Relaxed surfaces of Ti2AsH (Cmcm)

Miller indices refer to the conventional cell with roughly a = 3.4 Å, b = 11.4 Å, c = 5.3 Å. A slab's termination, or an adsorbate's site, needn't be the most stable one. Unless it was free, the lattice is the bulk crystal's, which may come from another functional.

A (130) slab (8 As, 8 H and 16 Ti atoms), relaxed in RPBE:
32
Lattice="5.325 0 0 0 7.731 0 0 0 24.1832" pbc="T T F"
H 1.331 6.661 7.438
As 1.331 2.256 7.826
Ti 1.331 4.815 8.199
As 3.994 5.436 8.2
Ti 0.021 7.717 8.397
Ti 2.642 7.717 8.397
Ti 3.994 2.852 8.603
H 3.994 1.021 9.133
H 1.331 4.354 9.99
Ti 1.331 2.507 10.554
As 1.331 7.681 10.594
Ti 2.666 5.406 10.77
Ti 5.321 5.406 10.77
Ti 3.994 0.538 11.036
As 3.994 3.157 11.121
H 3.994 6.4 11.687
H 1.331 2.133 12.496
Ti 1.331 0.265 13.147
As 1.331 5.376 13.063
Ti 0.004 3.127 13.413
Ti 2.659 3.127 13.413
As 3.994 0.852 13.59
Ti 3.994 6.026 13.629
H 3.994 4.18 14.194
H 1.331 7.513 15.05
Ti 1.331 5.681 15.58
Ti 2.683 0.816 15.787
Ti 5.304 0.816 15.787
As 1.331 3.098 15.984
Ti 3.994 3.718 15.984
As 3.994 6.277 16.357
H 3.994 1.872 16.745

A (130) slab with Cl added as an adsorbate (16 As, 1 Cl, 16 H and 32 Ti atoms), relaxed in RPBE with the first 32 atoms held:
65
Lattice="5.325 7.731 0 -5.325 7.731 0 0 0 24.1832" pbc="T T F"
H -3.994 6.661 6.188
H 1.331 6.661 6.188
As 1.331 2.256 6.576
As 1.331 9.987 6.576
Ti 1.331 4.815 6.949
As -1.331 5.436 6.95
Ti 1.331 12.546 6.949
As -1.331 13.166 6.95
Ti -5.304 7.717 7.147
Ti -2.683 7.717 7.147
Ti 0.021 7.717 7.147
Ti 2.642 7.717 7.147
Ti -1.331 2.852 7.353
Ti -1.331 10.583 7.353
H -1.331 8.752 7.883
H 3.994 8.752 7.883
H 1.331 4.354 8.74
H 1.331 12.085 8.74
Ti 1.331 2.507 9.304
As -3.994 7.681 9.344
As 1.331 7.681 9.344
Ti 1.331 10.238 9.304
Ti -2.659 5.406 9.52
Ti -0.004 5.406 9.52
Ti 2.666 5.406 9.52
Ti -0.004 13.137 9.52
Ti -1.331 8.269 9.786
Ti 3.994 8.269 9.786
As -1.331 3.157 9.871
As -1.331 10.888 9.871
H -1.331 6.4 10.437
H 3.994 6.4 10.437
H 1.331 2.118 11.242
H 1.331 9.849 11.243
As 1.331 5.365 11.782
Ti -3.994 7.981 11.891
Ti 1.331 7.991 11.895
As 1.331 13.097 11.853
Ti 0.003 3.114 12.149
Ti -2.666 10.845 12.149
Ti 0.007 10.839 12.16
Ti 2.655 10.84 12.159
Ti -1.321 6.006 12.364
Ti 3.983 6.006 12.365
As -1.343 8.568 12.359
As 4.004 8.568 12.359
H -1.335 4.158 12.939
H -1.329 11.889 12.939
H -3.996 7.523 13.737
H 1.329 7.503 13.793
Ti 1.329 5.643 14.282
Ti 1.333 13.436 14.438
Ti -0.023 8.536 14.543
Ti 2.681 8.537 14.542
Ti -0.022 0.772 14.606
As 1.33 3.075 14.647
Ti -2.644 8.503 14.605
Ti -1.312 3.676 14.73
As 1.329 10.827 14.739
Ti -1.354 11.408 14.73
As -1.198 6.217 15.071
As 3.856 6.219 15.072
H -1.318 9.583 15.53
H 3.976 9.583 15.531
Cl -3.996 7.516 16.5

A (130) slab with Cl added as an adsorbate (16 As, 1 Cl, 16 H and 32 Ti atoms), relaxed in RPBE with the first 32 atoms held:
65
Lattice="5.325 7.731 0 -5.325 7.731 0 0 0 24.1832" pbc="T T F"
H -3.994 6.661 6.188
H 1.331 6.661 6.188
As 1.331 2.256 6.576
As 1.331 9.987 6.576
Ti 1.331 4.815 6.949
As -1.331 5.436 6.95
Ti 1.331 12.546 6.949
As -1.331 13.166 6.95
Ti -5.304 7.717 7.147
Ti -2.683 7.717 7.147
Ti 0.021 7.717 7.147
Ti 2.642 7.717 7.147
Ti -1.331 2.852 7.353
Ti -1.331 10.583 7.353
H -1.331 8.752 7.883
H 3.994 8.752 7.883
H 1.331 4.354 8.74
H 1.331 12.085 8.74
Ti 1.331 2.507 9.304
As -3.994 7.681 9.344
As 1.331 7.681 9.344
Ti 1.331 10.238 9.304
Ti -2.659 5.406 9.52
Ti -0.004 5.406 9.52
Ti 2.666 5.406 9.52
Ti -0.004 13.137 9.52
Ti -1.331 8.269 9.786
Ti 3.994 8.269 9.786
As -1.331 3.157 9.871
As -1.331 10.888 9.871
H -1.331 6.4 10.437
H 3.994 6.4 10.437
H 1.349 2.152 11.243
H 1.313 9.883 11.243
As 1.342 5.384 11.816
As 1.32 13.115 11.816
Ti -3.988 8.007 11.885
Ti 1.326 8.007 11.885
Ti 0.013 3.137 12.161
Ti -2.656 10.871 12.188
Ti -0.006 10.871 12.188
Ti 2.649 10.868 12.161
As -1.331 8.59 12.327
As 3.994 8.577 12.331
Ti -1.331 6.025 12.386
Ti 3.994 5.983 12.391
H -1.331 4.178 12.945
H -1.331 11.875 13.102
H -4.005 7.526 13.783
H 1.342 7.526 13.783
Ti 1.325 5.709 14.334
Ti 1.338 13.44 14.334
Ti -0.025 0.831 14.524
Ti -2.643 8.54 14.519
Ti -0.019 8.54 14.519
Ti 2.687 8.562 14.524
As 1.327 3.112 14.686
Ti -1.331 3.731 14.742
As 1.336 10.843 14.686
As -1.331 6.285 15.105
As 3.994 6.334 15.079
Ti -1.331 11.449 15.129
H -1.331 9.496 15.483
H 3.994 9.615 15.492
Cl -1.331 11.392 17.416

A (130) slab with OH added as an adsorbate (16 As, 17 H, 1 O and 32 Ti atoms), relaxed in RPBE with the first 32 atoms held:
66
Lattice="5.325 7.731 0 -5.325 7.731 0 0 0 24.1832" pbc="T T F"
H -3.994 6.661 6.188
H 1.331 6.661 6.188
As 1.331 2.256 6.576
As 1.331 9.987 6.576
Ti 1.331 4.815 6.949
As -1.331 5.436 6.95
Ti 1.331 12.546 6.949
As -1.331 13.166 6.95
Ti -5.304 7.717 7.147
Ti -2.683 7.717 7.147
Ti 0.021 7.717 7.147
Ti 2.642 7.717 7.147
Ti -1.331 2.852 7.353
Ti -1.331 10.583 7.353
H -1.331 8.752 7.883
H 3.994 8.752 7.883
H 1.331 4.354 8.74
H 1.331 12.085 8.74
Ti 1.331 2.507 9.304
As -3.994 7.681 9.344
As 1.331 7.681 9.344
Ti 1.331 10.238 9.304
Ti -2.659 5.406 9.52
Ti -0.004 5.406 9.52
Ti 2.666 5.406 9.52
Ti -0.004 13.137 9.52
Ti -1.331 8.269 9.786
Ti 3.994 8.269 9.786
As -1.331 3.157 9.871
As -1.331 10.888 9.871
H -1.331 6.4 10.437
H 3.994 6.4 10.437
H 1.331 2.125 11.237
H 1.331 9.854 11.245
As 1.331 5.37 11.787
Ti -3.994 7.985 11.87
Ti 1.331 7.994 11.899
As 1.331 13.096 11.853
Ti 0.004 3.119 12.146
Ti -2.666 10.851 12.147
Ti 0.005 10.844 12.163
Ti 2.658 10.844 12.163
Ti -1.329 6.012 12.375
Ti 3.992 6.012 12.376
As -1.333 8.574 12.355
As 3.995 8.573 12.355
H -1.331 4.165 12.941
H -1.331 11.896 12.941
H -3.994 7.539 13.65
H 1.331 7.513 13.797
Ti 1.331 5.65 14.29
Ti 1.333 13.467 14.423
Ti 2.686 8.545 14.55
Ti -0.013 0.769 14.578
As 1.331 3.073 14.642
Ti -2.651 8.5 14.578
Ti -0.024 8.545 14.55
Ti -1.318 3.687 14.731
Ti -1.345 11.418 14.731
As 1.331 10.842 14.753
As -1.172 6.224 15.102
As 3.833 6.224 15.102
H -1.336 9.585 15.528
H 3.997 9.585 15.529
O -3.995 7.464 15.869
H -3.997 7.32 16.827

A (130) slab with OH added as an adsorbate (16 As, 17 H, 1 O and 32 Ti atoms), relaxed in RPBE with the first 32 atoms held:
66
Lattice="5.325 7.731 0 -5.325 7.731 0 0 0 24.1832" pbc="T T F"
H -3.994 6.661 6.188
H 1.331 6.661 6.188
As 1.331 2.256 6.576
As 1.331 9.987 6.576
Ti 1.331 4.815 6.949
As -1.331 5.436 6.95
Ti 1.331 12.546 6.949
As -1.331 13.166 6.95
Ti -5.304 7.717 7.147
Ti -2.683 7.717 7.147
Ti 0.021 7.717 7.147
Ti 2.642 7.717 7.147
Ti -1.331 2.852 7.353
Ti -1.331 10.583 7.353
H -1.331 8.752 7.883
H 3.994 8.752 7.883
H 1.331 4.354 8.74
H 1.331 12.085 8.74
Ti 1.331 2.507 9.304
As -3.994 7.681 9.344
As 1.331 7.681 9.344
Ti 1.331 10.238 9.304
Ti -2.659 5.406 9.52
Ti -0.004 5.406 9.52
Ti 2.666 5.406 9.52
Ti -0.004 13.137 9.52
Ti -1.331 8.269 9.786
Ti 3.994 8.269 9.786
As -1.331 3.157 9.871
As -1.331 10.888 9.871
H -1.331 6.4 10.437
H 3.994 6.4 10.437
H 1.331 2.106 11.24
H 1.332 9.848 11.247
As 1.331 5.375 11.79
As 1.331 13.086 11.782
Ti -3.993 7.983 11.895
Ti 1.332 7.997 11.907
Ti 0.008 3.114 12.13
Ti -2.671 10.845 12.13
Ti 0 10.83 12.166
Ti 2.663 10.83 12.167
Ti -1.336 6.005 12.364
Ti 3.998 6.005 12.364
As -1.356 8.568 12.388
As 4.02 8.568 12.387
H -1.322 4.154 12.935
H -1.34 11.885 12.934
H -3.991 7.459 13.785
H 1.333 7.512 13.804
Ti 1.333 5.675 14.299
Ti 1.332 13.288 14.267
As 1.333 3.104 14.555
Ti -0.034 8.505 14.571
Ti 2.701 8.504 14.571
Ti 0.032 0.756 14.675
Ti -1.342 3.663 14.721
Ti -2.689 8.486 14.677
As 1.333 10.765 14.725
Ti -1.317 11.393 14.721
As -1.291 6.199 15.107
As 3.957 6.198 15.107
H -1.311 9.579 15.55
H 3.977 9.579 15.547
O -3.993 8.27 16.279
H -3.996 7.518 16.889

A (130) slab with OH added as an adsorbate (16 As, 17 H, 1 O and 32 Ti atoms), relaxed in RPBE with the first 32 atoms held:
66
Lattice="5.325 7.731 0 -5.325 7.731 0 0 0 24.1832" pbc="T T F"
H -3.994 6.661 6.188
H 1.331 6.661 6.188
As 1.331 2.256 6.576
As 1.331 9.987 6.576
Ti 1.331 4.815 6.949
As -1.331 5.436 6.95
Ti 1.331 12.546 6.949
As -1.331 13.166 6.95
Ti -5.304 7.717 7.147
Ti -2.683 7.717 7.147
Ti 0.021 7.717 7.147
Ti 2.642 7.717 7.147
Ti -1.331 2.852 7.353
Ti -1.331 10.583 7.353
H -1.331 8.752 7.883
H 3.994 8.752 7.883
H 1.331 4.354 8.74
H 1.331 12.085 8.74
Ti 1.331 2.507 9.304
As -3.994 7.681 9.344
As 1.331 7.681 9.344
Ti 1.331 10.238 9.304
Ti -2.659 5.406 9.52
Ti -0.004 5.406 9.52
Ti 2.666 5.406 9.52
Ti -0.004 13.137 9.52
Ti -1.331 8.269 9.786
Ti 3.994 8.269 9.786
As -1.331 3.157 9.871
As -1.331 10.888 9.871
H -1.331 6.4 10.437
H 3.994 6.4 10.437
H 1.346 2.149 11.243
H 1.316 9.88 11.243
As 1.344 5.383 11.817
As 1.319 13.113 11.817
Ti -3.988 8.005 11.884
Ti 1.325 8.005 11.883
Ti 0.013 3.137 12.16
Ti -2.658 10.869 12.18
Ti -0.005 10.869 12.18
Ti 2.649 10.868 12.16
As -1.331 8.592 12.33
As 3.994 8.577 12.331
Ti -1.331 6.026 12.384
Ti 3.994 5.981 12.39
H -1.332 4.18 12.942
H -1.331 11.873 13.097
H -4.002 7.53 13.778
H 1.34 7.53 13.778
Ti 1.311 5.714 14.332
Ti 1.35 13.444 14.332
Ti -0.023 0.832 14.521
Ti -2.641 8.54 14.523
Ti -0.021 8.539 14.523
Ti 2.685 8.563 14.521
As 1.324 3.112 14.69
Ti -1.332 3.733 14.737
As 1.337 10.843 14.691
As -1.332 6.283 15.107
As 3.994 6.336 15.08
Ti -1.332 11.448 15.17
H -1.33 9.462 15.521
H 3.994 9.617 15.484
O -1.334 11.403 17.02
H -1.331 12.185 17.591
